Relaxed structures from a DFT study of Mn substituting for Sc at the Σ5 (310)[001] symmetric tilt grain boundary in L12 Al3Sc

They can include metastable forms and reference structures, such as a clean host or a free molecule. Learned potentials proposed many of the starting structures, and made any amorphous part.

A bicrystal and its third vector (Al132MnSc43, net moment 3.6 μB), relaxed in r2SCAN:
176
Lattice="8.1732 0 0 4.0866 12.923 -0.0023 0 -0.0053 29.0762" pbc="T T T"
Al 3.063 8.681 0.646
Al 7.152 8.681 0.646
Al 3.064 2.186 0.863
Al 7.152 2.186 0.863
Al 1.021 0.283 1.244
Al 5.108 0.283 1.244
Al 5.108 6.669 1.207
Al 9.195 6.671 1.206
Al 3.065 4.717 1.86
Al 7.151 4.717 1.86
Sc 7.152 11.265 1.944
Sc 11.238 11.265 1.944
Al 5.108 9.31 2.426
Al 9.195 9.311 2.428
Al 1.021 2.924 2.502
Al 5.108 2.925 2.502
Sc 3.064 7.357 3.214
Sc 7.152 7.357 3.214
Al 3.064 0.92 3.252
Al 7.151 0.92 3.252
Al 5.108 11.908 3.849
Al 9.195 11.907 3.85
Al 5.108 5.431 3.854
Al 9.195 5.431 3.854
Sc 3.065 3.519 4.534
Sc 7.151 3.519 4.534
Al 7.151 9.949 4.486
Al 11.238 9.949 4.486
Al 1.021 1.565 5.15
Al 5.108 8.015 5.144
Al 9.195 8.015 5.145
Al 5.108 1.565 5.151
Al 3.065 6.081 5.809
Al 7.151 6.081 5.809
Sc 7.151 12.544 5.786
Sc 11.238 12.544 5.786
Al 5.108 10.597 6.43
Al 9.195 10.598 6.43
Al 5.108 4.151 6.466
Al 9.195 4.15 6.466
Al 3.065 2.202 7.108
Al 7.151 2.202 7.108
Sc 3.065 8.657 7.103
Sc 7.151 8.657 7.103
Al 1.021 0.269 7.734
Al 5.108 0.268 7.733
Al 5.108 6.721 7.735
Al 9.195 6.72 7.735
Sc 3.065 4.782 8.417
Sc 7.152 4.782 8.417
Al 7.151 11.245 8.368
Al 11.238 11.245 8.368
Al 5.108 9.291 9.038
Al 9.195 9.291 9.04
Al 1.021 2.84 9.062
Al 5.108 2.839 9.063
Sc 3.063 0.89 9.677
Sc 7.153 0.89 9.677
Al 3.066 7.359 9.727
Al 7.15 7.359 9.727
Al 5.108 5.462 10.344
Al 9.195 5.462 10.345
Al 5.108 11.899 10.304
Al 9.195 11.898 10.299
Sc 7.153 9.957 10.907
Sc 11.236 9.957 10.907
Al 3.059 3.432 11.01
Al 7.157 3.432 11.01
Al 1.021 1.517 11.664
Al 5.108 1.51 11.655
Al 5.108 8.054 11.744
Al 9.195 8.055 11.746
Sc 3.068 6.018 12.334
Sc 7.148 6.018 12.334
Al 7.147 12.479 12.328
Al 11.243 12.479 12.328
Al 5.108 4.03 12.674
Al 9.195 4.044 12.691
Al 5.108 10.65 12.776
Al 9.195 10.668 12.789
Sc 3.057 2.228 13.807
Sc 7.159 2.228 13.807
Al 5.108 0.182 14.04
Al 1.021 0.21 14.077
Sc 3.061 8.885 14.104
Sc 7.155 8.885 14.105
Al 5.108 6.748 14.177
Al 9.195 6.75 14.154
Al 9.194 4.138 15.221
Al 5.108 4.196 15.207
Al 5.108 10.715 15.39
Al 9.195 10.705 15.417
Al 3.053 6.206 15.747
Al 7.163 6.206 15.748
Al 7.107 12.7 15.816
Al 11.282 12.7 15.816
Al 5.108 8.189 16.394
Al 9.195 8.171 16.386
Mn 1.021 1.671 16.522
Sc 5.108 1.655 16.489
Al 3.029 3.548 16.951
Al 7.187 3.548 16.951
Al 7.145 10.002 17.015
Al 11.245 10.002 17.015
Sc 5.108 5.541 17.744
Sc 9.195 5.558 17.748
Al 5.108 12.05 17.737
Al 9.194 12.015 17.757
Al 3.025 1.02 18.34
Al 7.19 1.02 18.34
Al 3.065 7.482 18.368
Al 7.151 7.482 18.368
Al 1.021 2.947 18.97
Al 5.108 2.958 19.006
Sc 5.108 9.397 19.048
Sc 9.195 9.414 19.034
Al 7.145 11.359 19.649
Al 11.244 11.359 19.649
Al 3.059 4.89 19.66
Al 7.156 4.89 19.66
Sc 1.021 0.364 20.317
Sc 5.108 0.369 20.293
Al 5.108 6.833 20.325
Al 9.195 6.835 20.324
Al 3.058 2.315 20.939
Al 7.158 2.315 20.939
Al 3.064 8.765 20.976
Al 7.152 8.765 20.976
Sc 5.108 4.253 21.603
Sc 9.195 4.259 21.619
Al 5.108 10.711 21.615
Al 9.195 10.711 21.614
Al 7.152 12.648 22.239
Al 11.237 12.648 22.239
Al 3.066 6.194 22.251
Al 7.15 6.194 22.251
Al 1.021 1.674 22.879
Al 5.108 1.671 22.876
Sc 5.108 8.133 22.928
Sc 9.195 8.128 22.929
Al 3.065 3.624 23.551
Al 7.151 3.624 23.551
Al 7.152 10.071 23.57
Al 11.237 10.071 23.57
Al 5.108 5.558 24.247
Sc 5.108 12.025 24.176
Sc 9.195 12.026 24.176
Al 9.195 5.56 24.25
Al 3.065 1.021 24.804
Al 7.151 1.021 24.804
Al 3.065 7.451 24.866
Al 7.151 7.451 24.866
Sc 1.021 2.962 25.415
Sc 5.108 2.962 25.417
Al 5.108 9.48 25.516
Al 9.195 9.48 25.517
Al 7.151 11.399 26.151
Al 11.238 11.399 26.152
Al 3.065 4.857 26.267
Al 7.151 4.857 26.267
Al 1.021 0.44 26.823
Al 5.108 0.441 26.824
Sc 5.108 6.896 26.872
Sc 9.194 6.897 26.871
Al 3.064 8.883 27.189
Al 7.151 8.883 27.189
Al 3.065 2.252 27.293
Al 7.151 2.252 27.293
Sc 5.108 10.687 28.299
Sc 9.195 10.689 28.299
Al 7.151 12.731 28.53
Al 11.238 12.731 28.531
Sc 5.108 3.982 28.648
Sc 9.195 3.98 28.648
Al 3.065 6.113 28.695
Al 7.151 6.113 28.695

A bicrystal and its third vector (Al66MnSc21, net moment 3.5 μB), relaxed in r2SCAN:
88
Lattice="4.0866 0 0 0 12.923 -0.0094 0.0001 -0.0211 29.0144" pbc="T T T"
Al 3.065 8.687 0.645
Al 3.065 2.185 0.858
Al 1.022 0.287 1.237
Al 1.022 6.677 1.2
Al 3.065 4.72 1.855
Sc 3.065 11.274 1.942
Al 1.022 9.319 2.424
Al 1.022 2.93 2.5
Sc 3.065 7.363 3.211
Al 3.065 0.928 3.253
Al 1.022 5.437 3.849
Al 1.022 11.917 3.85
Sc 3.065 3.525 4.534
Al 3.065 9.959 4.484
Al 1.022 8.025 5.139
Al 1.022 1.572 5.154
Al 3.065 6.089 5.805
Sc 3.065 12.553 5.789
Al 1.022 10.609 6.431
Al 1.022 4.155 6.465
Al 3.065 2.208 7.113
Sc 3.065 8.67 7.096
Al 1.022 0.279 7.743
Al 1.022 6.729 7.727
Sc 3.065 4.787 8.413
Al 3.065 11.258 8.374
Al 1.022 9.303 9.037
Al 1.022 2.844 9.064
Sc 3.065 0.9 9.697
Al 3.065 7.373 9.707
Al 1.022 5.467 10.327
Al 1.022 11.91 10.314
Sc 3.065 9.966 10.912
Al 3.065 3.442 11.014
Al 1.022 1.52 11.684
Al 1.022 8.059 11.73
Sc 3.065 6.034 12.287
Al 3.065 12.484 12.355
Al 1.022 4.059 12.695
Al 1.022 10.659 12.785
Sc 3.065 2.234 13.815
Al 1.022 0.215 14.116
Al 1.022 6.674 14.138
Sc 3.065 8.829 14.069
Al 1.022 4.039 15.229
Al 1.022 10.665 15.375
Al 3.065 6.121 15.71
Al 3.065 12.762 15.811
Al 1.022 8.132 16.344
Mn 1.022 1.631 16.517
Al 3.065 3.444 16.895
Al 3.065 9.984 16.95
Sc 1.022 5.509 17.702
Al 1.022 12.06 17.658
Al 3.065 1.001 18.271
Al 3.065 7.452 18.298
Al 1.022 2.901 18.905
Sc 1.022 9.394 18.965
Al 3.065 4.845 19.591
Al 3.065 11.339 19.575
Sc 1.022 0.33 20.254
Al 1.022 6.806 20.26
Al 3.065 2.28 20.871
Al 3.065 8.738 20.908
Sc 1.022 4.218 21.534
Al 1.022 10.678 21.546
Al 3.065 6.162 22.182
Al 3.065 12.614 22.176
Al 1.022 1.64 22.814
Sc 1.022 8.098 22.863
Al 3.065 3.593 23.485
Al 3.065 10.037 23.5
Sc 1.022 11.993 24.109
Al 1.022 5.527 24.181
Al 3.065 0.989 24.742
Al 3.065 7.418 24.799
Sc 1.022 2.931 25.354
Al 1.022 9.448 25.45
Al 3.065 11.367 26.086
Al 3.065 4.826 26.2
Al 1.022 0.408 26.758
Sc 1.022 6.863 26.802
Al 3.065 8.85 27.125
Al 3.065 2.219 27.228
Sc 1.022 10.656 28.237
Al 3.065 12.698 28.465
Sc 1.022 3.95 28.582
Al 3.065 6.084 28.627
